Relaxed point defects in Ga3SiCN3 (Pm)

Each is one defect in a periodic cell, named by the atoms that it adds and removes. Nearby atoms may have rearranged, and its site needn't be the most stable one. Unless it was free, the lattice is the bulk crystal's, which may come from another functional.

Ga in place of one N atom (C8Ga25N23Si8, charge +3, atomic moments summing to 0.7 μB), loosely relaxed in r2SCAN:
64
Lattice="-5.1097 6.2905 -5.4564 -5.1097 -6.2905 -5.4564 -5.173 6.2905 5.4568" pbc="T T T"
Si -10.247 1.565 -8.163
N -8.456 1.561 -8.188
N -8.469 -1.59 -8.141
C -10.811 3.147 -7.366
Ga -7.657 -3.156 -7.251
Ga -7.686 -0.009 -7.265
Ga -12.788 3.158 -7.264
Ga -7.661 3.154 -7.281
Ga -10.224 0.002 -5.457
Ga -10.264 3.119 -5.467
N -8.323 3.128 -5.479
N -8.276 0 -5.431
Ga -5.106 3.14 -5.449
Ga -10.223 6.284 -5.449
N -8.155 6.286 -5.391
Ga -6.02 6.265 -5.295
Ga -7.639 -1.57 -4.56
Ga -7.637 1.592 -4.605
N -5.776 -4.669 -4.371
N -5.677 -1.579 -4.414
N -10.844 1.555 -4.397
N -5.674 1.568 -4.412
Ga -12.775 4.608 -4.374
Ga -7.81 4.583 -4.415
N -10.824 4.726 -4.401
N -5.818 4.626 -4.345
N -8.449 1.648 -2.837
N -8.444 -1.568 -2.743
Si -5.076 -1.605 -2.746
N -3.296 -1.587 -2.748
Si -10.227 1.619 -2.744
Si -5.067 1.603 -2.741
N -3.29 1.588 -2.736
Si -10.279 4.729 -2.677
N -8.51 4.721 -2.663
Si -5.147 4.707 -2.69
Si -10.271 7.853 -2.675
N -8.501 7.876 -2.664
Ga -7.472 0.085 -2.227
C -5.572 -0.001 -1.93
Ga -2.622 -0.002 -1.874
C -10.851 3.142 -1.899
C -5.705 3.129 -1.89
C -10.877 6.292 -1.891
C -5.716 6.287 -1.905
C -10.85 9.441 -1.901
Ga -7.685 3.144 -1.818
Ga -7.699 6.295 -1.807
Ga -8.912 -0.091 -0.448
Ga -10.278 3.138 0.002
N -8.314 3.114 0.024
Ga -5.134 3.17 -0.002
N -3.196 3.17 0.024
Ga -10.255 6.285 0.001
N -8.307 6.288 0.027
N -8.315 9.453 0.03
Ga -7.683 4.729 0.932
Ga -7.685 7.848 0.939
Ga -2.675 1.688 1.042
N -5.696 1.559 1.055
Ga -7.62 1.692 1.052
N -5.725 4.734 1.063
Si -5.124 4.684 2.722
C -5.601 6.294 3.633

Ga in place of one N atom (C8Ga25N23Si8, charge +1, atomic moments summing to 2.2 μB), loosely relaxed in r2SCAN:
64
Lattice="-5.1097 6.2905 -5.4564 -5.1097 -6.2905 -5.4564 -5.173 6.2905 5.4568" pbc="T T T"
Si -10.259 1.58 -8.173
N -8.471 -1.612 -8.125
N -8.471 1.61 -8.125
C -10.84 3.156 -7.366
Ga -7.689 -0.001 -7.293
Ga -12.822 3.163 -7.264
Ga -7.67 3.183 -7.246
Ga -10.227 -0.001 -5.467
Ga -10.233 3.119 -5.477
Ga -10.282 6.29 -5.451
Ga -5.104 -3.162 -5.45
N -8.277 -0.001 -5.442
N -8.299 3.153 -5.438
Ga -5.104 3.16 -5.45
N -8.29 6.289 -5.415
Ga -5.531 6.289 -5.446
Ga -7.664 -1.593 -4.572
Ga -7.663 1.591 -4.572
Ga -7.759 4.691 -4.462
N -5.791 -4.681 -4.381
N -5.704 -1.577 -4.426
N -10.852 1.564 -4.428
N -5.704 1.575 -4.426
N -10.772 4.68 -4.386
N -5.791 4.678 -4.38
Ga -12.703 4.479 -4.347
N -8.497 -1.61 -2.806
N -8.497 1.608 -2.806
Si -5.117 -1.595 -2.748
N -3.346 -1.585 -2.741
Si -10.279 1.577 -2.747
Si -5.116 1.592 -2.748
N -3.345 1.583 -2.74
Si -10.249 4.714 -2.686
N -8.484 4.716 -2.677
Si -5.149 4.708 -2.716
Si -10.249 7.865 -2.686
N -8.485 7.863 -2.677
Ga -7.605 -0.001 -2.176
C -5.657 -0.001 -1.95
C -10.856 3.133 -1.903
C -5.731 3.132 -1.91
C -10.871 6.289 -1.913
C -5.713 6.289 -1.913
C -10.856 9.446 -1.903
Ga -2.642 -0.001 -1.84
Ga -7.712 3.125 -1.808
Ga -2.56 3.105 -1.79
Ga -7.698 6.29 -1.805
Ga -8.399 -0.002 -0.036
N -3.188 3.136 0.018
N -8.324 3.202 0.036
Ga -5.123 3.169 -0.021
Ga -10.28 6.289 -0.006
N -8.331 6.29 0.02
N -8.323 9.377 0.036
Ga -2.65 1.597 0.994
N -5.742 4.724 1.028
Ga -7.701 4.763 0.95
Ga -7.702 7.816 0.95
N -5.663 1.609 1.07
Ga -7.594 1.809 1.109
Si -5.169 4.711 2.709
C -5.811 6.289 3.491

Ga in place of one N atom (C8Ga25N23Si8, charge -1, atomic moments summing to 0.7 μB), loosely relaxed in r2SCAN:
64
Lattice="-5.1097 6.2905 -5.4564 -5.1097 -6.2905 -5.4564 -5.173 6.2905 5.4568" pbc="T T T"
Si -10.255 1.584 -8.184
N -8.478 -1.639 -8.109
N -8.476 1.635 -8.111
C -10.852 3.159 -7.366
Ga -7.695 -0.002 -7.342
Ga -7.671 3.182 -7.252
Ga -10.222 -0.001 -5.474
N -8.27 -0.001 -5.46
Ga -10.22 3.119 -5.477
Ga -5.092 -3.176 -5.438
N -8.285 3.16 -5.44
Ga -5.092 3.174 -5.438
Ga -13.39 6.289 -5.431
Ga -10.365 6.289 -5.417
N -8.345 6.289 -5.415
Ga -7.668 -1.594 -4.573
Ga -7.668 1.592 -4.574
Ga -7.751 4.716 -4.472
N -5.795 -4.692 -4.386
N -5.713 -1.574 -4.423
N -10.852 1.561 -4.44
N -5.713 1.572 -4.424
Ga -12.704 4.493 -4.404
N -10.72 4.63 -4.365
N -5.795 4.688 -4.385
N -8.518 -1.625 -2.829
Si -10.295 1.568 -2.753
N -8.518 1.623 -2.831
Si -5.136 -1.588 -2.74
N -3.366 -1.581 -2.729
Si -5.136 1.585 -2.74
N -3.366 1.579 -2.729
Si -10.233 4.699 -2.688
N -8.469 4.721 -2.668
Si -5.146 4.704 -2.727
Si -10.234 7.88 -2.688
N -8.469 7.858 -2.668
Ga -7.683 0 -2.128
C -5.696 -0.002 -1.952
C -10.855 3.125 -1.894
C -5.742 3.129 -1.908
C -10.865 6.289 -1.924
C -5.709 6.289 -1.915
C -10.855 9.454 -1.893
Ga -2.656 -0.001 -1.817
Ga -7.725 3.119 -1.785
Ga -2.561 3.106 -1.795
Ga -7.692 6.29 -1.791
Ga -7.724 9.46 -1.785
Ga -0.227 -0.002 -0.055
N -3.174 3.128 0.017
Ga -5.109 3.169 -0.021
N -8.33 3.273 0.047
Ga -10.283 6.289 -0.01
N -8.337 6.29 0.029
N -8.33 9.306 0.047
Ga -2.64 1.572 0.985
N -5.742 4.727 1.016
Ga -7.706 4.78 0.968
Ga -7.706 7.799 0.967
N -5.611 1.659 1.091
Ga -7.593 1.796 1.051
Si -5.185 4.72 2.704
C -5.866 6.289 3.455

Ga in place of one N atom (C8Ga25N23Si8, charge -3, atomic moments summing to 0.7 μB), loosely relaxed in r2SCAN:
64
Lattice="-5.1097 6.2905 -5.4564 -5.1097 -6.2905 -5.4564 -5.173 6.2905 5.4568" pbc="T T T"
Si -10.284 1.603 -8.151
N -8.512 1.657 -8.063
N -8.603 -1.589 -7.925
Ga -7.661 -3.155 -7.303
Ga -7.724 0.012 -7.33
C -10.869 3.184 -7.344
Ga -7.685 3.186 -7.236
Ga -10.221 0.007 -5.458
Ga -10.225 3.137 -5.454
Ga -5.094 -3.181 -5.413
N -8.27 0.015 -5.433
Ga -5.115 0.015 -5.445
N -8.285 3.157 -5.421
Ga -5.144 3.193 -5.431
Ga -10.386 6.302 -5.441
N -8.342 6.305 -5.41
Ga -5.27 6.284 -5.416
Ga -13.345 6.104 -5.335
Ga -7.677 -1.591 -4.571
Ga -7.682 1.592 -4.527
N -5.715 -1.572 -4.418
N -10.844 1.56 -4.419
N -5.732 1.584 -4.41
N -10.592 4.68 -4.373
Ga -7.802 4.729 -4.441
N -5.818 -4.669 -4.348
Ga -12.682 4.295 -4.252
N -5.862 4.672 -4.328
N -8.526 -1.618 -2.853
N -8.523 1.619 -2.798
Si -5.133 -1.565 -2.734
N -3.361 -1.581 -2.711
Si -10.29 1.572 -2.721
Si -5.14 1.582 -2.732
N -3.377 1.573 -2.7
Si -10.231 4.712 -2.678
Si -5.211 4.717 -2.667
Si -10.255 7.891 -2.69
N -8.494 7.863 -2.679
N -8.466 4.729 -2.604
Ga -7.667 -0.007 -1.986
C -5.659 0.006 -1.985
C -10.834 3.135 -1.858
C -5.777 3.113 -1.881
C -10.882 6.301 -1.908
C -5.767 6.325 -1.878
C -10.882 9.468 -1.899
Ga -2.643 0.007 -1.796
Ga -7.752 9.489 -1.795
Ga -7.747 3.098 -1.749
Ga -7.729 6.324 -1.75
N -3.168 3.124 0.004
Ga -5.106 3.166 -0.01
N -8.431 9.241 -0.041
N -8.329 3.237 0.092
N -8.341 6.295 0.082
Ga -2.646 1.579 0.983
N -5.747 4.734 1.028
Ga -7.705 4.764 0.987
Ga -7.708 7.859 0.997
Ga -7.656 1.7 1.053
N -5.639 1.664 1.094
Si -5.181 4.737 2.719
C -5.847 6.298 3.504

Ga in place of one C atom (C7Ga25N24Si8, charge -1), loosely relaxed in r2SCAN:
64
Lattice="-5.1097 6.2905 -5.4564 -5.1097 -6.2905 -5.4564 -5.173 6.2905 5.4568" pbc="T T T"
N -8.553 -1.624 -8.223
Si -10.308 1.594 -8.216
N -8.553 1.626 -8.222
C -10.851 3.132 -7.35
Ga -7.666 -3.114 -7.291
Ga -7.984 0.001 -7.251
Ga -7.665 3.117 -7.292
Ga -12.817 3.178 -7.26
Ga -10.222 3.086 -5.494
N -8.441 0.001 -5.355
N -8.267 3.114 -5.449
N -13.411 6.293 -5.415
Ga -10.24 6.292 -5.427
N -8.286 6.292 -5.426
Ga -5.02 0.001 -5.227
N -5.719 -4.714 -4.453
Ga -7.676 -1.539 -4.511
Ga -7.676 1.542 -4.511
N -10.827 4.64 -4.494
Ga -12.81 4.716 -4.486
Ga -7.665 4.7 -4.548
N -5.718 4.717 -4.454
N -10.858 1.578 -4.399
N -5.712 -1.617 -4.319
N -5.713 1.62 -4.319
Si -10.216 4.546 -2.813
N -8.43 4.647 -2.775
Si -5.198 4.699 -2.76
N -8.431 7.937 -2.774
Si -10.216 8.038 -2.813
N -8.483 -1.552 -2.719
Si -5.131 -1.593 -2.666
N -3.352 -1.576 -2.699
Si -10.263 1.528 -2.726
N -8.484 1.554 -2.719
Si -5.132 1.596 -2.667
N -3.353 1.579 -2.699
C -5.709 0.001 -1.882
C -10.851 3.049 -1.93
C -5.741 3.161 -1.894
C -5.772 6.292 -1.944
C -10.85 9.535 -1.931
Ga -7.695 0.001 -1.807
Ga -2.572 0.002 -1.817
Ga -7.708 3.115 -1.804
Ga -10.954 6.291 -1.84
Ga -7.803 6.292 -1.836
Ga -10.262 0.002 -0.01
N -8.33 3.149 0.035
Ga -10.282 3.171 -0.017
Ga -5.112 3.207 -0.038
N -3.157 3.18 0.008
Ga -5.253 6.292 0.003
Ga -10.281 9.412 -0.018
N -8.33 9.435 0.035
N -8.23 6.292 0.085
Ga -2.556 1.593 0.909
Ga -7.7 1.577 0.971
N -5.716 1.654 0.962
Ga -7.703 4.692 0.984
Ga -7.704 7.892 0.984
N -5.748 4.715 1.057
Si -5.153 4.766 2.73
C -5.754 6.292 3.545

Ga in place of one Si atom (C8Ga25N24Si7, charge -1), relaxed in r2SCAN:
64
Lattice="-5.1097 6.2905 -5.4564 -5.1097 -6.2905 -5.4564 -5.173 6.2905 5.4568" pbc="T T T"
N -8.474 -1.58 -8.188
Si -10.241 1.573 -8.18
N -8.454 1.573 -8.18
C -10.818 3.151 -7.354
Ga -7.696 -0.016 -7.26
Ga -7.696 3.161 -7.26
Ga -5.112 -0.023 -5.453
Ga -5.113 3.169 -5.453
N -8.304 0.002 -5.408
N -8.305 3.145 -5.408
Ga -10.253 3.15 -5.448
N -13.45 6.281 -5.435
N -8.294 6.293 -5.435
Ga -7.694 -1.578 -4.498
Ga -7.68 1.573 -4.502
Ga -12.824 4.723 -4.502
Ga -7.694 4.725 -4.499
N -5.691 -4.717 -4.42
N -5.722 -1.593 -4.4
N -10.859 1.573 -4.414
N -5.707 1.573 -4.42
N -10.853 4.722 -4.409
N -5.722 4.739 -4.4
N -8.503 -1.576 -2.721
Si -5.14 -1.577 -2.725
N -3.364 -1.565 -2.731
Si -10.28 1.574 -2.729
N -8.496 1.573 -2.724
Si -5.144 1.572 -2.731
N -3.361 1.574 -2.727
Si -10.292 4.709 -2.708
N -8.503 4.722 -2.721
Si -5.141 4.723 -2.726
Ga -10.301 7.863 -2.69
N -8.354 7.864 -2.719
C -5.733 -0.007 -1.933
C -10.872 3.124 -1.922
C -5.733 3.152 -1.934
C -5.708 6.286 -1.898
Ga -7.724 -0.006 -1.821
Ga -2.58 0.001 -1.823
Ga -2.58 3.146 -1.823
Ga -7.724 3.152 -1.821
C -10.915 6.184 -1.845
Ga -7.703 6.297 -1.818
Ga -7.703 9.431 -1.818
C -10.916 9.543 -1.845
Ga -5.151 0.012 -0.017
Ga -10.29 3.146 -0.011
Ga -5.152 3.134 -0.017
N -3.185 3.145 0.022
N -8.34 3.156 0.022
N -8.322 6.288 0.035
Ga -5.143 6.287 0.008
N -8.322 9.44 0.035
Ga -7.721 1.573 0.933
N -5.798 1.573 0.908
Ga -2.564 1.574 0.959
Ga -7.714 4.714 0.955
N -5.743 4.715 1.048
Ga -7.724 7.864 0.951
Si -5.183 4.728 2.749
C -5.762 6.313 3.535
Ga -5.18 6.291 5.445

Si in place of one N atom (C8Ga24N23Si9, charge +1), loosely relaxed in r2SCAN:
64
Lattice="-5.1097 6.2905 -5.4564 -5.1097 -6.2905 -5.4564 -5.173 6.2905 5.4568" pbc="T T T"
N -8.468 -1.577 -8.166
Si -10.321 1.558 -8.149
N -8.572 1.581 -8.106
C -10.835 3.153 -7.378
Ga -7.743 0.022 -7.29
Ga -7.699 3.127 -7.26
Ga -12.77 3.222 -7.209
Ga -10.123 6.05 -5.621
Ga -5.188 -3.161 -5.492
Ga -10.239 3.047 -5.482
N -13.571 6.203 -5.464
N -8.198 6.212 -5.458
Ga -5.213 6.24 -5.464
N -8.275 -0.029 -5.427
Ga -5.116 0.006 -5.445
N -8.297 3.101 -5.416
Ga -5.088 3.188 -5.336
Ga -7.688 -1.591 -4.49
N -5.727 -1.582 -4.467
Ga -7.69 1.545 -4.491
N -10.851 4.569 -4.457
Ga -12.829 4.715 -4.501
Ga -7.678 4.654 -4.487
N -5.741 -4.744 -4.401
N -10.86 1.513 -4.415
N -5.718 1.563 -4.414
N -5.739 4.699 -4.332
Si -11.026 7.458 -4.175
Si -5.13 -1.605 -2.774
Si -10.265 4.687 -2.796
N -8.499 -1.578 -2.726
N -3.349 -1.6 -2.739
Si -5.141 1.532 -2.715
Si -10.286 1.579 -2.732
N -8.503 1.566 -2.722
N -3.366 1.554 -2.723
N -8.502 4.711 -2.724
Si -5.14 4.714 -2.677
N -8.357 7.895 -2.611
Si -10.054 8.091 -2.396
C -10.901 6.386 -2.139
C -5.742 -0.059 -1.986
Ga -2.559 -0.022 -1.862
C -5.74 3.101 -1.877
C -10.897 3.161 -1.939
C -5.74 6.261 -1.867
Ga -7.737 -0.005 -1.798
Ga -7.743 3.122 -1.801
Ga -2.594 3.129 -1.831
Ga -7.699 6.241 -1.784
C -10.863 9.561 -1.747
N -3.163 3.115 0.043
N -8.424 3.156 0.003
Ga -5.085 3.183 0.017
N -8.357 6.262 0.03
Ga -5.129 6.259 0.018
N -8.321 9.416 0.066
Ga -8.054 1.546 0.947
Ga -7.733 4.672 0.945
Ga -2.614 1.522 0.969
Ga -7.718 7.835 0.957
N -5.755 4.686 1.078
Si -5.162 4.759 2.766
C -5.772 6.321 3.527

Si in place of one N atom (C8Ga24N23Si9, charge +3), loosely relaxed in r2SCAN:
64
Lattice="-5.1097 6.2905 -5.4564 -5.1097 -6.2905 -5.4564 -5.173 6.2905 5.4568" pbc="T T T"
N -8.463 -1.534 -8.233
N -8.477 1.577 -8.187
Si -10.261 1.578 -8.145
Ga -7.689 0.019 -7.273
C -10.804 3.158 -7.34
Ga -7.654 3.109 -7.236
Ga -10.22 -0.006 -5.454
Ga -10.228 3.131 -5.457
Ga -5.115 3.14 -5.455
N -8.276 -0.005 -5.413
N -8.291 3.065 -5.374
Ga -10.201 6.304 -5.429
N -8.143 6.281 -5.383
Ga -5.842 6.318 -5.269
Ga -7.628 -1.612 -4.612
Ga -12.759 4.607 -4.47
N -5.662 -1.569 -4.406
Ga -7.643 1.507 -4.449
N -10.842 1.568 -4.4
N -5.69 1.569 -4.393
Ga -7.758 4.606 -4.428
N -10.826 4.733 -4.411
N -5.762 4.67 -4.374
N -5.83 -4.618 -4.332
N -8.437 -1.775 -2.879
Si -5.013 -1.618 -2.75
Si -10.32 1.661 -2.75
N -3.244 -1.599 -2.705
Si -5.096 1.585 -2.73
N -3.305 1.576 -2.738
Si -10.292 4.739 -2.686
N -8.519 4.712 -2.69
Si -5.139 4.725 -2.709
Si -10.309 7.84 -2.7
N -8.535 7.815 -2.699
N -8.521 1.566 -2.527
Ga -7.348 -0.528 -1.953
C -5.515 -0.037 -1.918
C -5.705 3.142 -1.909
C -10.896 3.168 -1.897
C -10.887 6.289 -1.886
C -5.726 6.288 -1.898
C -10.854 9.424 -1.897
Ga -2.626 0.004 -1.824
Ga -7.674 3.214 -1.768
Ga -2.589 3.155 -1.837
Ga -7.717 6.276 -1.805
Ga -7.695 9.324 -1.823
Si -8.928 0.595 -0.943
N -3.224 3.149 -0.036
Ga -10.267 3.165 0.008
Ga -5.167 3.162 -0.003
Ga -10.258 6.295 0.004
N -8.312 6.326 0.033
N -8.325 9.447 0.012
N -8.304 3.276 0.051
Ga -7.702 7.868 0.937
N -5.775 1.558 1.039
Ga -7.775 1.689 0.966
Ga -2.685 1.683 1.014
Ga -7.657 4.793 0.965
N -5.712 4.743 1.069
Si -5.09 4.644 2.714
C -5.548 6.291 3.632

Si in place of one N atom (C8Ga24N23Si9, charge +5), loosely relaxed in r2SCAN:
64
Lattice="-5.1097 6.2905 -5.4564 -5.1097 -6.2905 -5.4564 -5.173 6.2905 5.4568" pbc="T T T"
N -8.468 -1.549 -8.177
N -8.47 1.546 -8.174
Si -10.257 1.565 -8.132
Ga -7.669 -3.125 -7.271
Ga -7.675 -0.002 -7.273
C -10.818 3.148 -7.333
Ga -7.67 3.123 -7.272
Ga -12.797 3.145 -7.217
Ga -5.11 -3.148 -5.426
N -8.294 -0.001 -5.385
Ga -5.108 3.147 -5.427
Ga -10.283 3.154 -5.438
N -8.334 3.159 -5.43
Ga -10.228 6.289 -5.388
N -8.187 6.289 -5.372
Ga -5.746 6.289 -5.272
Ga -7.672 1.634 -4.661
Ga -7.681 -1.637 -4.65
N -10.835 1.568 -4.386
Ga -12.797 4.656 -4.441
N -10.852 4.734 -4.381
Ga -7.754 4.655 -4.416
N -5.762 -4.659 -4.35
N -5.73 -1.533 -4.333
N -5.725 1.531 -4.335
N -5.761 4.657 -4.349
Ga -7.056 0.004 -2.868
Si -5.016 -1.634 -2.676
N -3.262 -1.603 -2.719
Si -10.344 1.64 -2.728
Si -5.014 1.631 -2.675
N -3.261 1.6 -2.719
Si -10.281 4.731 -2.67
N -8.507 4.682 -2.667
Si -5.146 4.724 -2.675
Si -10.282 7.848 -2.67
N -8.508 7.895 -2.667
N -8.507 -1.428 -2.537
N -8.508 1.425 -2.531
C -5.477 -0.002 -1.865
C -5.707 3.139 -1.878
C -10.866 3.161 -1.867
C -10.87 6.289 -1.865
C -5.734 6.289 -1.884
C -10.866 9.418 -1.867
Ga -2.664 -0.002 -1.806
Ga -7.687 3.14 -1.759
Ga -7.721 6.289 -1.794
Si -8.876 -0.002 -1.362
Ga -5.174 3.134 0.017
N -3.225 3.13 0.026
Ga -10.24 6.288 0.007
Ga -5.153 6.291 0.011
N -8.335 3.128 0.058
N -8.309 6.29 0.052
N -8.333 9.452 0.058
Ga -7.693 4.723 0.948
Ga -7.691 7.856 0.948
Ga -7.687 1.638 1.02
Ga -2.646 1.633 1.039
N -5.743 1.554 1.075
N -5.727 4.721 1.066
Si -5.235 4.646 2.723
C -5.655 6.286 3.633

Si in place of one N atom (C8Ga24N23Si9, charge -1), loosely relaxed in r2SCAN:
64
Lattice="-5.1097 6.2905 -5.4564 -5.1097 -6.2905 -5.4564 -5.173 6.2905 5.4568" pbc="T T T"
Si -10.26 1.589 -8.178
N -8.479 -1.634 -8.103
N -8.479 1.631 -8.103
C -10.848 3.165 -7.365
Ga -7.7 -0.001 -7.322
Ga -12.833 3.176 -7.253
Ga -7.67 3.181 -7.249
Ga -10.224 -0.001 -5.47
N -8.273 -0.001 -5.453
Ga -10.228 3.128 -5.474
Ga -10.334 6.29 -5.454
Ga -5.099 -3.173 -5.445
N -8.292 3.161 -5.439
Ga -5.098 3.171 -5.445
N -8.329 6.289 -5.419
Ga -5.337 6.289 -5.449
Ga -7.67 -1.592 -4.563
Ga -7.67 1.59 -4.563
Ga -7.751 4.71 -4.472
N -5.808 -4.677 -4.376
N -5.709 -1.578 -4.432
N -10.852 1.562 -4.436
N -5.709 1.576 -4.433
Ga -12.737 4.534 -4.396
N -10.757 4.656 -4.377
N -5.807 4.674 -4.375
N -8.506 -1.62 -2.828
Si -5.119 -1.582 -2.751
N -8.506 1.618 -2.828
Si -5.119 1.579 -2.752
N -3.348 -1.589 -2.739
Si -10.281 1.563 -2.747
N -3.348 1.587 -2.739
Si -10.245 4.705 -2.695
N -8.479 4.718 -2.674
Si -5.15 4.7 -2.721
Si -10.246 7.874 -2.696
N -8.48 7.86 -2.674
Ga -7.642 -0.001 -2.063
C -5.65 -0.001 -1.981
C -10.854 3.127 -1.901
C -5.738 3.123 -1.908
C -10.872 6.289 -1.924
C -5.714 6.289 -1.913
C -10.855 9.451 -1.901
Ga -2.638 -0.001 -1.828
Ga -7.723 3.112 -1.796
Ga -2.56 3.107 -1.793
Ga -7.699 6.289 -1.799
Si -8.315 -0.001 -0.003
N -3.182 3.128 0.017
N -8.327 3.239 0.044
Ga -5.118 3.16 -0.018
Ga -10.285 6.289 -0.012
N -8.336 6.289 0.025
N -8.327 9.34 0.043
Ga -2.642 1.578 0.984
N -5.742 4.726 1.021
Ga -7.703 4.766 0.954
Ga -7.703 7.813 0.954
N -5.648 1.633 1.079
Ga -7.628 1.755 1.061
Si -5.171 4.724 2.71
C -5.84 6.289 3.486

Si in place of one N atom (C8Ga24N23Si9, charge -3), loosely relaxed in r2SCAN:
64
Lattice="-5.1097 6.2905 -5.4564 -5.1097 -6.2905 -5.4564 -5.173 6.2905 5.4568" pbc="T T T"
Si -10.286 1.601 -8.152
N -8.509 1.649 -8.084
N -8.68 -1.516 -7.796
Ga -7.655 -3.117 -7.402
Ga -7.725 0.025 -7.285
C -10.872 3.182 -7.35
Ga -7.7 3.184 -7.242
Ga -10.222 0.011 -5.466
Ga -5.184 3.175 -5.453
Ga -5.088 -3.165 -5.416
N -8.272 0.034 -5.402
Ga -5.107 0.031 -5.44
Ga -10.226 3.142 -5.449
N -8.279 3.146 -5.413
N -8.283 6.312 -5.432
Ga -5.273 6.265 -5.41
Si -13.353 6.029 -5.262
Ga -7.682 -1.588 -4.58
Ga -7.691 1.59 -4.488
N -5.779 -4.68 -4.366
N -5.714 -1.566 -4.413
N -10.819 1.555 -4.409
N -5.745 1.581 -4.396
N -10.509 4.732 -4.404
Ga -7.81 4.733 -4.437
N -5.858 4.676 -4.331
Ga -12.636 4.167 -4.23
N -8.521 -1.601 -2.841
Si -5.142 -1.56 -2.727
N -3.369 -1.578 -2.713
N -3.405 1.542 -2.686
Si -10.281 1.577 -2.708
N -8.51 1.592 -2.739
Si -5.156 1.581 -2.719
Si -10.229 4.722 -2.691
Si -10.268 7.889 -2.711
N -8.508 7.85 -2.743
N -8.462 4.737 -2.594
Si -5.236 4.737 -2.642
C -5.693 0.004 -1.953
Ga -7.686 -0.032 -1.93
C -5.794 3.115 -1.882
C -10.884 6.307 -1.907
C -5.802 6.353 -1.876
C -10.908 9.468 -1.93
Ga -2.62 0.009 -1.819
C -10.809 3.142 -1.849
Ga -7.763 9.457 -1.849
Ga -7.753 3.114 -1.743
Ga -7.751 6.35 -1.743
N -8.511 9.202 -0.166
Ga -5.174 0.028 0.001
N -3.154 3.129 -0.017
Ga -5.091 3.171 -0.027
N -8.316 3.201 0.107
N -8.333 6.311 0.099
Ga -2.612 1.59 0.948
N -5.742 4.734 1.022
Ga -7.705 4.762 0.981
Ga -7.713 7.942 1.004
N -5.664 1.646 1.067
Ga -7.657 1.671 1.055
Si -5.183 4.734 2.71
C -5.819 6.294 3.52

Si in place of one N atom (C8Ga24N23Si9, charge +2, atomic moments summing to 0.6 μB), loosely relaxed in r2SCAN:
64
Lattice="-5.1097 6.2905 -5.4564 -5.1097 -6.2905 -5.4564 -5.173 6.2905 5.4568" pbc="T T T"
N -8.464 -1.575 -8.167
Si -10.319 1.56 -8.146
N -8.567 1.581 -8.111
C -10.829 3.16 -7.371
Ga -7.759 0.021 -7.275
Ga -7.711 3.128 -7.262
Ga -12.763 3.229 -7.21
Ga -10.093 6.031 -5.666
Ga -5.181 -3.155 -5.491
Ga -10.234 3.065 -5.48
N -13.578 6.195 -5.48
Ga -5.218 6.24 -5.475
N -8.279 -0.022 -5.42
Ga -5.113 0.004 -5.417
N -8.295 3.117 -5.415
N -8.212 6.236 -5.445
Ga -5.097 3.179 -5.348
Ga -7.694 -1.588 -4.493
N -5.73 -1.578 -4.46
Ga -7.696 1.552 -4.492
Ga -12.857 4.714 -4.503
Ga -7.677 4.663 -4.478
N -5.73 -4.739 -4.404
N -10.861 1.536 -4.419
N -5.722 1.564 -4.417
N -10.86 4.645 -4.449
N -5.738 4.699 -4.349
Si -11.068 7.388 -4.085
Si -5.129 -1.605 -2.774
Si -10.258 4.686 -2.774
N -8.499 -1.583 -2.73
N -3.352 -1.592 -2.733
Si -5.139 1.548 -2.723
Si -10.285 1.578 -2.732
N -8.506 1.568 -2.724
N -3.367 1.559 -2.726
N -8.5 4.711 -2.718
Si -5.136 4.715 -2.685
N -8.324 7.884 -2.606
Si -9.998 8.037 -2.339
C -10.903 6.381 -2.12
C -5.753 -0.039 -1.98
Ga -2.558 -0.01 -1.868
C -5.743 3.106 -1.888
C -10.895 3.16 -1.938
C -5.73 6.261 -1.871
Ga -7.752 -0.005 -1.812
Ga -7.741 3.118 -1.802
Ga -2.594 3.131 -1.831
Ga -7.679 6.225 -1.772
C -10.866 9.52 -1.799
N -8.409 3.147 0.009
N -3.168 3.116 0.042
Ga -5.084 3.185 -0.009
N -8.357 6.259 0.032
Ga -5.129 6.262 0.017
N -8.328 9.415 0.057
Ga -8.093 1.522 0.932
Ga -7.733 4.671 0.949
Ga -2.592 1.543 0.973
Ga -7.72 7.837 0.954
N -5.755 4.673 1.066
Si -5.158 4.748 2.75
C -5.775 6.309 3.518

Si in place of one N atom (C8Ga24N23Si9, charge +4, atomic moments summing to 0.6 μB), loosely relaxed in r2SCAN:
64
Lattice="-5.1097 6.2905 -5.4564 -5.1097 -6.2905 -5.4564 -5.173 6.2905 5.4568" pbc="T T T"
N -8.462 -1.543 -8.207
Si -10.249 1.564 -8.158
N -8.463 1.561 -8.194
C -10.803 3.148 -7.357
Ga -7.684 0.012 -7.258
Ga -7.654 3.113 -7.239
Ga -10.227 -0.013 -5.463
Ga -10.24 3.129 -5.473
Ga -5.111 -3.127 -5.446
N -8.283 -0.009 -5.407
N -8.304 3.068 -5.39
Ga -5.113 3.136 -5.448
Ga -10.174 6.292 -5.414
N -8.126 6.275 -5.386
Ga -5.905 6.271 -5.278
Ga -7.637 -1.602 -4.588
Ga -7.643 1.518 -4.488
N -5.79 -4.65 -4.358
N -5.67 -1.57 -4.401
N -10.862 1.564 -4.432
N -5.694 1.563 -4.385
Ga -12.743 4.568 -4.415
Ga -7.765 4.589 -4.422
N -5.768 4.646 -4.367
N -10.819 4.73 -4.406
N -8.443 -1.706 -2.813
Si -10.36 1.677 -2.794
Si -5.023 -1.629 -2.747
N -3.256 -1.603 -2.714
Si -5.089 1.595 -2.727
N -3.306 1.581 -2.739
Si -10.285 4.745 -2.679
N -8.516 4.709 -2.682
Si -5.138 4.722 -2.707
Si -10.287 7.848 -2.681
N -8.516 7.829 -2.689
N -8.535 1.557 -2.566
Ga -7.348 -0.407 -2.011
C -5.512 -0.028 -1.896
C -5.697 3.141 -1.898
C -10.894 3.172 -1.902
C -10.882 6.295 -1.881
C -5.722 6.284 -1.906
C -10.853 9.432 -1.89
Ga -2.64 0.006 -1.844
Ga -2.589 3.15 -1.819
Ga -7.659 3.212 -1.785
Ga -7.708 6.277 -1.806
Ga -7.686 9.349 -1.815
Si -9.017 0.679 -1.015
N -8.311 3.197 0.036
Ga -5.149 3.165 0.007
N -3.21 3.152 -0.008
Ga -10.26 6.291 0.008
N -8.315 6.296 0.03
N -8.324 9.457 0.014
Ga -7.719 7.854 0.927
N -5.732 1.555 1.049
Ga -7.681 1.694 1.019
Ga -2.667 1.677 1.024
Ga -7.663 4.763 0.959
N -5.717 4.739 1.073
Si -5.109 4.657 2.723
C -5.582 6.313 3.627
